Relaxed structures from a DFT study of interstitial H in amorphous In-Zn oxide (In:Zn = 1:1)

They can include metastable forms and reference structures, such as a clean host or a free molecule. Learned potentials proposed many of the starting structures, and made any amorphous part.

A periodic cell (HIn36O90Zn36, charge -1), relaxed in HSE06:
163
Lattice="12.7562 0 0 0 12.7562 0 0 0 12.7562" pbc="T T T"
In 8.313 6.013 0.209
O 0.381 7.103 0.158
In 4.773 7.615 0.213
In 8.946 0.878 0.329
O 10.892 12.276 0.307
O 6.835 1.61 0.58
O 2.07 3.781 0.588
O 6.851 7.373 0.683
O 3.911 11.117 0.687
O 3.453 1.045 0.873
Zn 4.051 4.288 0.968
In 5.462 12.7 0.952
In 10.633 4.189 1.113
O 3.624 6.106 1.089
O 10.291 6.297 1.07
In 11.072 10.3 1.107
In 2.025 12.232 1.103
O 10.375 2.13 1.184
O 9.165 9.462 1.247
O 0.6 10.483 1.167
O 6.623 10.875 1.259
Zn 11.74 0.753 1.555
O 8.09 4.466 1.596
O 0.766 1.281 1.936
Zn 6.838 3.05 1.914
O 8.697 0.18 2.215
Zn 4.957 10.155 2.18
In 12.729 6.797 2.325
O 4.82 8.226 2.285
O 4.936 3.346 2.406
O 12.517 4.715 2.374
O 11.766 8.599 2.409
In 1.37 3.377 2.492
In 8.276 10.96 2.632
Zn 3.858 1.735 2.693
O 1.726 7.93 2.723
H 7.983 6.615 2.894
O 5.027 0.259 3.074
In 3.342 6.764 3.066
In 0.92 9.763 3.105
O 10.339 10.592 3.231
In 6.52 7.462 3.302
O 1.974 11.688 3.291
In 9.662 1.643 3.398
O 10.2 3.662 3.358
Zn 8.715 5.065 3.36
In 9.858 8.459 3.419
O 11.447 0.399 3.603
O 7.539 2.286 3.596
O 7.82 9.149 3.642
O 2.504 4.756 3.774
O 2.38 2.023 3.939
O 10.216 6.378 3.904
Zn 6.643 0.59 4.04
O 5.049 6.034 4.045
In 0.729 0.698 4.054
Zn 4.511 4.181 4.092
O 4.91 10.368 4.079
Zn 3.767 11.841 4.33
In 11.667 4.701 4.405
O 0.097 6.481 4.6
O 7.662 11.804 4.56
Zn 11.215 11.436 4.694
O 12.739 9.756 4.927
O 0.055 2.886 4.999
O 8.104 4.997 5.217
In 6.587 10.01 5.276
In 7.731 3.008 5.534
O 6.471 7.865 5.509
O 9.477 1.647 5.587
Zn 12.013 8.002 5.574
In 2.14 3.401 5.671
Zn 9.522 6.408 5.729
O 3.182 7.592 5.733
O 10.12 8.385 5.655
O 4.287 3.305 5.774
Zn 1.582 6.628 5.888
Zn 4.881 6.661 5.903
O 0.473 12.427 5.893
O 6.701 1.173 6.07
O 3.637 12.717 6.084
Zn 11.256 2.352 6.202
Zn 4.768 1.533 6.275
Zn 1.038 10.495 6.299
In 8.524 12.543 6.401
O 10.905 4.397 6.462
O 10.453 11.526 6.487
O 1.596 4.997 6.923
O 8.002 10.507 6.889
Zn 1.937 0.37 6.971
O 5.289 10.111 6.984
Zn 7.295 7.078 7.055
Zn 3.756 8.865 7.079
Zn 9.746 9.672 7.062
O 12.646 7.141 7.285
O 2.612 10.451 7.348
O 1.997 2.253 7.521
O 7.443 3.445 7.548
Zn 12.375 5.191 7.474
O 9.022 6.313 7.621
Zn 9.249 4.375 7.67
O 5.611 6.228 7.652
O 11.461 1.391 7.871
In 11.895 12.033 7.936
O 12.717 10.096 8
In 4.352 11.687 8.007
O 4.884 1.024 8.284
Zn 6.807 1.663 8.328
Zn 6.812 9.989 8.286
O 8.283 0.38 8.494
In 5.998 4.482 8.646
O 1.021 12.707 8.739
Zn 2.017 4.729 8.805
O 7.362 8.242 8.759
Zn 3.53 2.229 8.907
In 12.105 8.228 8.938
O 10.169 9.024 8.947
O 3.95 4.122 9.039
O 3.951 8.249 8.959
In 0.426 2.04 9.08
O 0.048 4.12 9.076
Zn 1.685 10.264 9.066
O 9.693 3.435 9.308
In 9.996 1.284 9.502
O 5.898 11.164 9.451
In 9.037 7.181 9.567
In 5.759 7.431 9.712
O 7.271 5.689 9.942
O 3.194 11.282 9.912
O 10.967 12.023 9.87
O 6.577 2.831 10.005
O 11.124 6.552 10.079
O 1.01 8.712 10.172
O 2.267 1.935 10.402
In 2.759 7.513 10.437
In 7.389 12.21 10.417
Zn 8.125 3.886 10.542
In 11.223 4.187 10.546
Zn 10.228 10.308 10.532
Zn 2.067 12.739 10.461
O 2.065 5.557 10.621
O 11.73 1.884 10.657
Zn 3.915 4.703 10.924
O 8.636 0.99 11.107
O 4.609 6.491 11.132
O 8.461 10.649 11.225
In 4.551 10.69 11.372
Zn 11.981 0.03 11.47
O 5.772 9.012 11.535
Zn 5.902 2.03 11.636
O 8.974 7.615 11.61
O 5.621 12.684 11.588
O 9.353 4.481 11.861
O 11.522 9.325 11.94
O 1.046 12.35 11.997
O 4.498 3.323 12.071
In 11.097 7.182 12.131
O 3.009 8.795 12.084
Zn 2.757 2.27 12.264
O 12.061 4.597 12.32
Zn 1.113 5.237 12.369
In 0.939 9.093 12.366
In 7.683 9.212 12.556

A periodic cell (HIn36O90Zn36, charge -1), relaxed in r2SCAN:
163
Lattice="12.7562 0 0 0 12.7562 0 0 0 12.7562" pbc="T T T"
O 0.486 7.17 0.188
In 4.745 7.658 0.234
In 8.382 5.98 0.311
O 11.051 12.208 0.309
In 8.749 1.481 0.397
O 6.548 1.685 0.625
O 2.071 3.814 0.601
O 6.939 7.462 0.73
O 3.918 11.087 0.71
O 3.425 1.042 0.877
In 5.406 12.688 0.925
Zn 4.065 4.374 0.972
H 8.406 3.188 1.105
In 10.904 4.143 1.082
In 11.14 10.295 1.08
In 2.031 12.196 1.122
O 10.636 2.119 1.212
O 3.579 6.169 1.179
O 10.399 6.205 1.157
O 9.211 9.504 1.222
O 0.653 10.442 1.236
O 6.636 10.903 1.168
Zn 11.81 0.637 1.575
Zn 6.75 3.201 1.922
O 0.838 1.232 1.963
O 7.318 5.122 1.969
O 8.677 0.322 2.122
Zn 5.078 10.166 2.223
In 0.037 6.787 2.312
O 4.917 8.246 2.264
O 4.827 3.384 2.448
O 12.613 4.661 2.414
O 11.757 8.573 2.434
In 1.49 3.357 2.533
In 8.283 11.085 2.529
Zn 3.903 1.707 2.699
In 6.797 7.265 2.923
O 1.727 7.877 2.974
O 5.026 0.214 3.102
In 3.519 6.92 3.184
In 0.929 9.752 3.177
O 10.333 10.691 3.2
O 10.196 3.757 3.295
In 9.794 8.629 3.32
In 9.703 1.652 3.385
Zn 8.603 4.852 3.408
O 7.633 9.222 3.438
O 1.988 11.673 3.357
O 8.848 6.802 3.505
O 11.466 0.402 3.632
O 7.516 2.371 3.598
Zn 6.672 0.601 3.995
O 2.45 2.033 3.973
O 2.506 4.86 3.975
O 5.294 6.037 3.984
In 0.761 0.688 4.092
Zn 4.574 4.24 4.149
O 4.862 10.303 4.113
Zn 3.776 11.81 4.355
In 11.736 4.5 4.477
O 12.617 6.411 4.548
O 7.694 11.802 4.501
Zn 11.228 11.442 4.71
O 0.104 2.747 5.021
O 12.662 9.736 4.964
In 6.624 9.911 5.201
O 8.336 4.856 5.359
Zn 1.71 6.368 5.443
Zn 8.845 6.781 5.515
O 10.079 8.364 5.526
O 9.495 1.61 5.565
In 7.693 2.916 5.601
O 3.32 7.453 5.559
O 6.864 7.752 5.591
Zn 11.97 7.958 5.633
In 2.232 3.34 5.735
O 4.4 3.293 5.806
Zn 5.146 6.68 5.82
O 0.485 12.396 5.931
O 6.711 1.07 6.063
O 3.659 12.685 6.114
Zn 4.804 1.496 6.308
Zn 11.263 2.254 6.255
Zn 1.044 10.449 6.285
In 8.523 12.498 6.394
O 11.011 4.253 6.483
O 10.46 11.487 6.495
O 1.604 5.015 6.848
O 8.026 10.449 6.835
Zn 1.961 0.323 7.004
Zn 3.773 8.727 7.01
Zn 9.775 9.617 7.03
O 5.337 9.966 6.958
O 12.593 7.132 7.283
O 2.646 10.326 7.273
Zn 12.399 5.22 7.441
Zn 7.275 7.149 7.368
Zn 9.27 4.466 7.498
O 2.05 2.215 7.554
O 7.428 3.41 7.591
O 9.061 6.388 7.632
O 5.576 6.249 7.668
O 11.469 1.358 7.923
O 12.741 10.083 7.998
In 4.396 11.599 7.963
In 11.9 12.007 7.955
O 4.918 0.997 8.302
Zn 6.873 9.998 8.272
Zn 6.818 1.647 8.413
O 8.302 0.372 8.519
In 5.976 4.483 8.641
Zn 2.029 4.751 8.74
O 1.048 12.681 8.75
O 3.97 8.236 8.94
In 12.11 8.222 8.936
O 10.175 9.028 8.929
Zn 3.566 2.179 8.956
O 0.103 4.11 9.029
O 3.92 4.097 9.028
O 7.4 8.311 8.956
Zn 1.723 10.235 9.014
In 0.455 2.02 9.104
O 9.689 3.504 9.263
O 5.934 11.147 9.432
In 9.998 1.313 9.554
In 9.094 7.157 9.618
In 5.76 7.47 9.826
O 3.22 11.245 9.838
O 10.98 12.032 9.892
O 6.561 2.857 10.04
O 7.253 5.706 9.958
O 11.171 6.532 10.083
O 1.028 8.718 10.146
O 2.287 1.88 10.446
In 2.752 7.515 10.413
Zn 8.138 3.931 10.518
In 11.261 4.235 10.463
Zn 10.269 10.309 10.522
In 7.407 12.226 10.461
Zn 2.1 12.686 10.463
O 2.056 5.56 10.585
O 11.766 1.901 10.697
Zn 3.883 4.704 10.899
O 8.631 1.045 11.166
O 4.581 6.48 11.199
O 8.483 10.61 11.151
In 4.541 10.673 11.357
O 5.789 8.991 11.547
O 5.578 12.689 11.541
Zn 12.02 12.753 11.48
Zn 5.803 2.04 11.609
O 9.052 7.557 11.686
O 9.342 4.458 11.924
O 11.555 9.299 11.901
O 1.088 12.078 11.94
O 3.047 8.856 12.034
O 4.458 3.376 12.086
O 12.127 4.75 12.223
In 11.19 7.128 12.162
Zn 2.757 2.289 12.291
In 0.972 9.239 12.284
Zn 1.21 5.315 12.387
In 7.729 9.242 12.531

A periodic cell (HIn36O90Zn36, charge -1), relaxed in HSE06:
163
Lattice="12.7562 0 0 0 12.7562 0 0 0 12.7562" pbc="T T T"
O 0.444 7.094 0.218
In 4.732 7.66 0.231
In 8.364 5.95 0.292
O 11.075 12.173 0.331
In 8.743 1.5 0.405
O 6.552 1.699 0.635
O 2.058 3.803 0.619
O 6.938 7.446 0.708
O 3.935 11.098 0.678
O 3.433 1.037 0.891
In 5.412 12.703 0.928
Zn 4.045 4.364 0.98
H 8.454 3.215 1.065
In 10.906 4.128 1.092
O 10.355 6.161 1.135
In 11.148 10.266 1.073
In 2.045 12.193 1.116
O 10.644 2.114 1.212
O 3.614 6.171 1.205
O 9.209 9.511 1.22
O 0.679 10.402 1.199
O 6.654 10.936 1.182
Zn 11.807 0.626 1.591
Zn 6.739 3.205 1.943
O 0.833 1.239 1.989
O 7.333 5.115 1.966
O 8.696 0.328 2.12
O 4.935 8.262 2.245
Zn 5.117 10.179 2.224
In 0.057 6.776 2.345
O 12.611 4.66 2.416
O 11.751 8.546 2.427
In 1.471 3.343 2.539
O 4.814 3.389 2.462
In 8.304 11.09 2.527
Zn 3.905 1.706 2.709
In 6.806 7.269 2.88
O 1.738 7.885 2.957
O 5.041 0.218 3.102
In 3.541 6.957 3.174
In 0.932 9.753 3.157
O 10.347 10.676 3.195
O 10.21 3.751 3.306
In 9.791 8.632 3.321
O 1.988 11.662 3.328
In 9.711 1.654 3.383
Zn 8.624 4.863 3.411
O 7.634 9.224 3.433
O 8.83 6.818 3.499
O 11.466 0.404 3.647
O 7.539 2.376 3.601
Zn 6.695 0.597 3.99
O 2.438 2.039 3.971
O 2.495 4.863 3.984
O 5.303 6.061 3.963
In 0.763 0.684 4.086
Zn 4.542 4.267 4.147
O 4.89 10.314 4.115
Zn 3.783 11.808 4.353
In 11.747 4.49 4.481
O 7.72 11.8 4.5
O 12.625 6.395 4.551
Zn 11.229 11.441 4.713
O 0.107 2.749 5.018
O 12.699 9.723 4.951
In 6.639 9.916 5.201
O 8.362 4.848 5.371
Zn 1.749 6.335 5.425
Zn 8.802 6.813 5.509
O 3.334 7.468 5.544
O 10.088 8.369 5.514
O 9.497 1.605 5.561
In 7.713 2.909 5.597
O 6.891 7.775 5.63
Zn 11.978 7.95 5.63
In 2.223 3.333 5.735
O 4.374 3.28 5.79
Zn 5.168 6.704 5.793
O 0.498 12.395 5.912
O 6.72 1.073 6.051
O 3.653 12.674 6.119
Zn 4.807 1.487 6.3
Zn 11.266 2.252 6.264
Zn 1.034 10.457 6.306
In 8.528 12.501 6.396
O 11.025 4.253 6.474
O 10.469 11.495 6.507
O 1.604 5.008 6.847
O 8.027 10.465 6.836
Zn 1.951 0.329 7.005
Zn 3.776 8.735 7.021
Zn 9.774 9.622 7.021
O 5.337 9.986 6.956
O 12.573 7.14 7.3
O 2.645 10.326 7.3
Zn 12.407 5.223 7.441
Zn 7.25 7.133 7.414
Zn 9.267 4.492 7.462
O 2.03 2.22 7.55
O 7.395 3.412 7.569
O 5.552 6.237 7.634
O 9.05 6.408 7.643
O 11.47 1.345 7.929
O 12.741 10.091 8.021
In 4.392 11.6 7.968
In 11.894 12.005 7.982
O 4.905 0.99 8.291
Zn 6.864 10.003 8.268
Zn 6.808 1.651 8.408
O 8.301 0.38 8.524
In 5.954 4.487 8.607
Zn 2.023 4.737 8.745
O 1.039 12.689 8.756
Zn 3.556 2.184 8.942
O 10.189 9.03 8.932
O 0.092 4.107 9.037
O 3.922 4.101 9.023
O 3.984 8.216 8.952
In 12.115 8.221 8.95
O 7.388 8.324 8.98
Zn 1.728 10.226 9.036
In 0.446 2.023 9.112
O 9.682 3.501 9.227
O 5.941 11.171 9.434
In 9.987 1.319 9.55
In 9.098 7.181 9.613
O 7.211 5.719 9.909
In 5.765 7.475 9.854
O 3.225 11.249 9.867
O 10.978 12.035 9.906
O 6.545 2.862 10.027
O 11.158 6.538 10.095
O 1.03 8.697 10.161
O 2.282 1.905 10.43
In 11.228 4.227 10.448
In 2.765 7.506 10.411
Zn 8.119 3.955 10.456
Zn 10.263 10.31 10.524
In 7.424 12.225 10.473
Zn 2.099 12.7 10.463
O 2.062 5.564 10.587
O 11.736 1.921 10.675
Zn 3.893 4.705 10.892
O 8.648 1.026 11.183
O 4.589 6.481 11.206
O 8.473 10.597 11.153
In 4.582 10.712 11.354
Zn 12.001 0.036 11.501
Zn 5.81 2.063 11.619
O 5.776 9.007 11.566
O 5.612 12.694 11.553
O 9.03 7.549 11.675
O 9.309 4.486 11.861
O 11.56 9.244 11.924
O 1.09 12.287 11.993
O 4.437 3.373 12.089
O 3.019 8.787 12.064
O 12.091 4.705 12.21
In 11.151 7.092 12.169
Zn 2.743 2.273 12.298
In 0.96 9.094 12.335
Zn 1.173 5.259 12.357
In 7.736 9.229 12.531

A periodic cell (HIn36O90Zn36, charge -1), relaxed in r2SCAN:
163
Lattice="12.7562 0 0 0 12.7562 0 0 0 12.7562" pbc="T T T"
O 0.52 7.207 0.12
In 4.812 7.678 0.112
In 8.441 5.991 0.168
In 8.992 0.91 0.327
O 10.914 12.372 0.309
O 6.859 1.711 0.55
O 2.225 3.786 0.711
O 6.965 7.448 0.706
O 3.927 11.134 0.726
O 3.551 1.055 0.828
Zn 4.176 4.34 0.928
In 5.523 12.754 0.91
O 3.695 6.16 1.017
In 10.899 4.177 1.073
O 10.498 6.277 1.102
In 2.092 12.244 1.144
In 11.103 10.459 1.237
O 6.622 10.902 1.212
O 10.402 2.154 1.261
O 9.182 9.616 1.328
O 0.57 10.586 1.346
Zn 11.876 0.858 1.471
O 7.572 4.851 1.725
O 0.939 1.25 1.837
Zn 6.815 3.099 1.909
O 8.574 0.287 2.237
In 12.738 6.818 2.248
O 4.902 8.297 2.16
Zn 4.992 10.218 2.24
O 4.928 3.394 2.449
O 12.622 4.71 2.36
O 11.732 8.634 2.441
In 1.497 3.386 2.62
Zn 3.976 1.718 2.653
In 8.197 11.063 2.681
In 6.781 7.378 2.837
O 1.735 7.876 2.796
In 3.515 6.918 3.022
O 5.14 0.226 3.057
In 0.958 9.743 3.206
O 10.194 3.812 3.302
O 2.06 11.686 3.341
O 11.579 0.525 3.423
In 9.689 1.723 3.35
Zn 8.585 4.899 3.364
O 8.786 6.862 3.375
In 9.826 8.675 3.383
O 10.299 10.775 3.367
O 7.597 9.217 3.558
O 7.584 2.458 3.688
O 2.621 4.93 3.901
O 5.339 6.126 3.904
In 0.837 0.686 4.018
Zn 6.729 0.681 4.049
O 2.619 1.943 3.976
Zn 4.58 4.319 4.101
O 4.793 10.262 4.154
Zn 3.813 11.864 4.341
In 11.768 4.475 4.455
O 12.648 6.378 4.522
O 0.4 2.924 4.579
O 7.52 11.763 4.613
Zn 10.939 11.977 4.769
O 0.161 9.407 5.023
O 9.718 0.969 5.313
O 8.189 5.013 5.278
Zn 1.739 6.309 5.339
In 6.536 9.888 5.287
Zn 8.689 6.866 5.415
O 3.293 7.476 5.456
O 10.063 8.258 5.555
In 7.367 3.19 5.684
In 2.216 3.299 5.714
Zn 5.132 6.852 5.744
Zn 11.987 7.845 5.674
O 4.389 3.384 5.838
O 6.882 7.751 5.762
O 0.431 12.405 5.841
O 6.683 1.17 6.081
O 3.677 12.7 6.1
Zn 0.933 10.492 6.296
Zn 4.777 1.49 6.364
O 11.056 4.14 6.432
Zn 10.496 2.234 6.544
In 8.439 12.436 6.458
O 10.452 11.385 6.577
O 1.615 5.004 6.813
Zn 3.562 8.834 6.794
O 8.001 10.37 6.867
Zn 1.926 0.262 6.957
Zn 9.784 9.566 7.013
O 5.269 9.827 7.073
O 2.616 10.475 7.21
O 8.637 2.732 7.262
Zn 12.413 5.121 7.415
O 12.44 7.025 7.368
O 2.037 2.167 7.517
Zn 7.233 6.888 7.482
In 5.477 4.248 7.722
Zn 9.419 4.441 7.699
O 5.358 6.368 7.725
O 11.415 1.306 7.944
O 8.965 6.247 7.925
O 0.02 10.021 8.04
In 4.396 11.604 7.978
In 11.878 11.939 8.009
O 4.942 0.963 8.327
Zn 7.027 1.803 8.309
Zn 6.93 9.912 8.323
O 8.277 0.261 8.547
O 1.003 12.693 8.712
Zn 1.985 4.718 8.761
O 3.36 8.299 8.884
Zn 3.54 2.061 9.012
O 3.81 4.011 8.963
O 7.245 8.153 9.046
In 12.052 8.206 8.963
O 10.106 9.026 8.98
Zn 1.878 9.951 8.977
In 0.427 1.998 9.073
O 0.106 4.092 9.051
O 5.909 11.053 9.436
O 9.829 3.514 9.457
In 5.281 7.86 9.486
In 10.032 1.295 9.581
In 9.066 7.233 9.773
O 3.213 11.205 9.835
O 6.698 2.869 9.917
O 10.965 11.977 9.929
O 11.161 6.563 10.25
O 0.886 8.713 10.257
In 7.362 12.237 10.366
Zn 2.017 12.598 10.407
O 2.277 1.782 10.485
In 11.353 4.293 10.605
In 2.511 7.427 10.632
Zn 10.216 10.313 10.597
O 11.837 1.771 10.724
Zn 8.248 3.739 10.657
O 2.124 5.431 10.676
Zn 4.076 4.718 10.765
O 7.603 5.689 10.809
H 6.648 5.857 10.777
O 4.699 6.542 10.981
O 8.613 1.058 11.115
O 8.457 10.722 11.252
In 4.51 10.747 11.408
Zn 5.989 2.09 11.54
O 5.755 9.07 11.514
O 5.619 12.728 11.539
Zn 12.052 12.681 11.459
O 9.135 7.788 11.782
O 1.089 11.855 11.921
O 4.575 3.38 12.006
O 3.013 8.9 12.04
O 11.531 9.525 12.029
O 9.494 4.294 12.102
In 11.232 7.394 12.235
Zn 2.832 2.325 12.271
O 12.344 4.407 12.333
In 0.959 9.543 12.273
Zn 1.277 5.255 12.509
In 7.706 9.32 12.595

A periodic cell (HIn36O90Zn36, charge -1), relaxed in HSE06:
163
Lattice="12.7562 0 0 0 12.7562 0 0 0 12.7562" pbc="T T T"
O 0.493 7.185 0.133
In 4.808 7.689 0.1
In 8.439 5.991 0.172
O 10.918 12.356 0.336
In 8.994 0.917 0.351
O 6.864 1.7 0.566
O 2.217 3.784 0.721
O 6.967 7.454 0.704
O 3.939 11.132 0.704
O 3.55 1.034 0.822
Zn 4.17 4.33 0.921
In 5.526 12.75 0.914
O 3.733 6.159 1.007
In 10.9 4.181 1.053
O 10.481 6.265 1.086
In 2.099 12.223 1.134
In 11.11 10.446 1.248
O 6.64 10.92 1.227
O 10.396 2.168 1.265
O 9.182 9.633 1.332
O 0.575 10.553 1.35
Zn 11.863 0.863 1.487
O 7.599 4.832 1.709
O 0.941 1.22 1.825
Zn 6.815 3.097 1.926
O 4.898 8.306 2.143
Zn 5.006 10.225 2.235
O 8.598 0.294 2.254
O 12.615 4.718 2.343
In 12.743 6.817 2.255
O 4.924 3.393 2.447
O 11.72 8.615 2.453
Zn 3.972 1.714 2.642
In 1.489 3.404 2.624
In 8.211 11.075 2.69
In 6.77 7.411 2.822
O 1.741 7.864 2.788
In 3.521 6.914 2.986
O 5.152 0.238 3.052
In 0.977 9.728 3.203
O 10.202 3.815 3.308
O 2.07 11.67 3.318
O 11.582 0.558 3.441
In 9.692 1.739 3.364
Zn 8.594 4.913 3.359
O 8.76 6.885 3.353
In 9.819 8.684 3.379
O 10.31 10.774 3.367
O 7.598 9.231 3.562
O 7.594 2.469 3.708
O 2.597 1.957 3.949
O 2.62 4.959 3.868
O 5.339 6.147 3.885
In 0.852 0.675 3.984
Zn 6.739 0.685 4.059
Zn 4.557 4.332 4.086
O 4.819 10.278 4.151
Zn 3.817 11.865 4.343
In 11.767 4.475 4.45
O 12.647 6.363 4.52
O 0.409 2.95 4.562
O 7.539 11.769 4.62
Zn 10.932 11.999 4.77
O 0.233 9.367 5.024
O 9.715 0.971 5.319
O 8.2 5.022 5.279
Zn 1.761 6.301 5.321
In 6.546 9.91 5.289
Zn 8.663 6.89 5.381
O 3.3 7.489 5.465
O 10.067 8.263 5.539
In 7.381 3.201 5.696
In 2.191 3.283 5.719
Zn 5.138 6.878 5.723
Zn 11.991 7.837 5.666
O 4.336 3.377 5.817
O 6.886 7.775 5.78
O 0.451 12.411 5.801
O 6.692 1.178 6.088
O 3.67 12.705 6.098
Zn 0.912 10.508 6.304
Zn 4.785 1.487 6.37
O 11.07 4.132 6.426
In 8.443 12.447 6.47
Zn 10.498 2.224 6.567
O 10.461 11.396 6.587
O 1.618 4.998 6.802
Zn 3.557 8.859 6.79
O 7.998 10.391 6.874
Zn 1.913 0.265 6.955
Zn 9.777 9.576 7
O 5.264 9.86 7.061
O 2.608 10.489 7.224
O 8.644 2.744 7.26
Zn 12.427 5.118 7.407
O 12.419 7.025 7.376
O 2.006 2.168 7.519
Zn 7.23 6.88 7.487
In 5.433 4.252 7.654
Zn 9.439 4.447 7.693
O 5.353 6.362 7.707
O 11.407 1.288 7.967
O 8.942 6.232 7.975
O 0.008 10.023 8.043
In 4.39 11.613 7.984
In 11.86 11.929 8.044
O 4.915 0.959 8.325
Zn 7.051 1.821 8.319
Zn 6.91 9.913 8.317
O 8.29 0.27 8.557
O 0.989 12.687 8.711
Zn 1.982 4.705 8.759
O 3.815 4.013 8.949
O 3.369 8.295 8.896
Zn 3.52 2.064 9.008
O 7.222 8.155 9.047
In 12.049 8.204 8.962
O 10.11 9.012 8.977
Zn 1.876 9.956 8.981
In 0.414 1.988 9.089
O 0.104 4.082 9.056
O 5.914 11.079 9.429
O 9.849 3.501 9.462
In 5.274 7.826 9.473
In 10.044 1.29 9.613
In 9.053 7.25 9.783
O 3.223 11.206 9.849
O 6.732 2.837 9.95
O 10.957 11.951 9.943
O 11.155 6.574 10.263
O 0.879 8.706 10.252
In 7.378 12.231 10.368
Zn 2.003 12.586 10.409
O 2.268 1.769 10.486
Zn 8.257 3.769 10.643
In 11.343 4.333 10.592
In 2.51 7.435 10.626
Zn 10.202 10.291 10.605
O 11.85 1.726 10.728
O 2.131 5.449 10.669
Zn 4.082 4.72 10.752
O 7.59 5.702 10.83
H 6.639 5.869 10.811
O 4.716 6.54 10.978
O 8.648 1 11.142
O 8.431 10.684 11.23
In 4.54 10.769 11.395
O 5.743 9.082 11.53
Zn 12.042 12.647 11.476
Zn 5.99 2.085 11.559
O 5.647 12.713 11.553
O 9.129 7.791 11.783
O 1.093 11.827 11.929
O 4.56 3.373 11.994
O 11.534 9.51 12.048
O 9.505 4.317 12.087
O 2.986 8.865 12.052
In 11.219 7.393 12.245
Zn 2.825 2.316 12.278
O 12.336 4.372 12.311
In 0.954 9.522 12.277
Zn 1.256 5.24 12.492
In 7.704 9.322 12.606

A periodic cell (In36O90Zn36), relaxed in r2SCAN:
162
Lattice="12.7562 0 0 0 12.7562 0 0 0 12.7562" pbc="T T T"
O 0.511 7.14 0.186
In 8.987 0.946 0.296
In 4.784 7.643 0.272
O 10.934 12.344 0.314
O 6.849 1.66 0.571
O 2.164 3.827 0.632
O 3.953 11.112 0.706
O 6.971 7.393 0.77
O 3.489 1.052 0.898
In 5.489 12.724 0.901
Zn 4.138 4.38 0.986
In 10.832 4.169 1.056
O 10.338 6.2 1.076
In 11.159 10.373 1.102
In 2.076 12.215 1.132
O 10.437 2.141 1.238
O 6.676 10.91 1.193
O 3.671 6.165 1.28
O 9.246 9.532 1.266
O 0.643 10.482 1.25
Zn 11.84 0.777 1.555
O 7.634 4.762 1.655
Zn 6.757 3.088 1.885
O 0.866 1.294 1.969
O 8.684 0.246 2.191
Zn 5.075 10.228 2.221
In 0.13 6.767 2.319
O 4.963 8.305 2.285
O 12.645 4.66 2.42
O 11.803 8.532 2.405
In 1.544 3.383 2.549
O 4.875 3.372 2.508
In 8.308 11.031 2.6
Zn 3.932 1.697 2.723
In 6.836 7.361 2.913
O 1.787 7.911 2.959
O 5.09 0.211 3.066
In 3.585 6.986 3.233
In 0.925 9.76 3.183
O 10.419 10.67 3.221
O 10.235 3.764 3.297
Zn 8.61 4.857 3.311
In 9.866 8.587 3.301
O 2.014 11.696 3.345
In 9.727 1.657 3.373
O 7.598 2.349 3.548
O 8.819 6.794 3.456
O 7.695 9.221 3.514
O 11.503 0.422 3.593
Zn 6.729 0.582 3.973
O 2.512 2.034 4.029
O 5.387 6.059 3.972
In 0.79 0.7 4.096
O 2.574 4.827 4.062
O 4.904 10.322 4.124
Zn 4.595 4.28 4.18
Zn 3.789 11.803 4.351
In 11.769 4.504 4.465
O 7.717 11.779 4.546
O 12.69 6.402 4.566
Zn 11.28 11.465 4.728
O 0.136 2.739 5.028
O 12.704 9.692 4.987
In 6.644 9.926 5.247
O 8.323 4.866 5.288
Zn 1.753 6.348 5.491
Zn 8.834 6.766 5.479
O 10.097 8.311 5.517
O 9.537 1.578 5.561
In 7.796 2.896 5.555
O 3.369 7.442 5.58
O 6.927 7.77 5.664
Zn 11.996 7.927 5.655
In 2.207 3.33 5.777
Zn 5.224 6.785 5.801
O 0.48 12.352 5.908
O 6.721 1.093 5.987
O 4.513 3.375 5.982
O 3.646 12.67 6.111
Zn 4.838 1.421 6.294
Zn 11.296 2.247 6.252
Zn 1.065 10.403 6.321
In 8.538 12.477 6.407
O 11.014 4.239 6.458
O 10.473 11.456 6.496
O 1.609 5.002 6.896
O 8.031 10.436 6.895
Zn 1.935 0.289 7.005
Zn 9.777 9.583 7.021
O 5.329 9.954 6.966
Zn 3.796 8.684 7.105
O 12.589 7.11 7.318
O 2.66 10.288 7.327
Zn 7.335 7.05 7.414
O 7.385 3.421 7.524
Zn 9.292 4.459 7.506
Zn 12.372 5.205 7.461
O 2.045 2.17 7.555
O 5.622 6.179 7.667
O 9.102 6.354 7.709
In 5.482 4.171 7.826
O 11.484 1.329 7.909
O 0.005 10.06 8.033
In 4.384 11.577 7.982
In 11.899 11.972 7.971
O 4.934 0.983 8.289
Zn 6.834 9.908 8.285
O 8.284 0.375 8.479
Zn 6.849 1.691 8.483
Zn 1.94 4.743 8.819
O 1.046 12.665 8.769
O 10.203 9.033 8.941
Zn 3.529 2.059 9.014
O 3.806 4.012 9.006
O 4.069 8.136 8.99
O 7.399 8.248 8.968
In 12.136 8.198 8.98
In 0.438 2.01 9.122
O 0.04 4.091 9.056
Zn 1.724 10.218 9.064
O 9.662 3.485 9.215
O 5.91 11.089 9.447
In 9.993 1.318 9.505
In 9.146 7.2 9.687
In 5.86 7.307 9.921
O 3.22 11.236 9.884
O 10.969 12.023 9.896
O 6.483 2.922 9.967
O 11.201 6.546 10.183
O 1.07 8.681 10.182
Zn 8.058 3.978 10.387
In 7.393 12.192 10.397
O 2.27 1.861 10.489
In 11.196 4.206 10.532
O 7.505 5.9 10.507
In 2.805 7.475 10.453
Zn 10.256 10.303 10.531
Zn 2.081 12.662 10.497
O 2.12 5.514 10.62
O 11.73 1.877 10.69
Zn 4.041 4.627 10.844
O 8.602 1.028 11.079
O 8.512 10.686 11.243
O 4.6 6.418 11.272
In 4.576 10.641 11.374
Zn 12.014 0.006 11.457
O 5.62 12.701 11.541
Zn 5.984 2.079 11.607
O 5.831 8.961 11.595
O 9.146 7.744 11.734
O 9.389 4.261 11.901
O 11.612 9.392 11.946
O 1.052 12.15 11.996
O 4.558 3.345 12.13
O 3.083 8.838 12.069
In 11.196 7.241 12.238
Zn 2.829 2.304 12.306
O 12.192 4.562 12.269
In 1.01 9.208 12.33
Zn 1.207 5.245 12.358
In 7.753 9.253 12.579
In 8.319 5.933 12.755
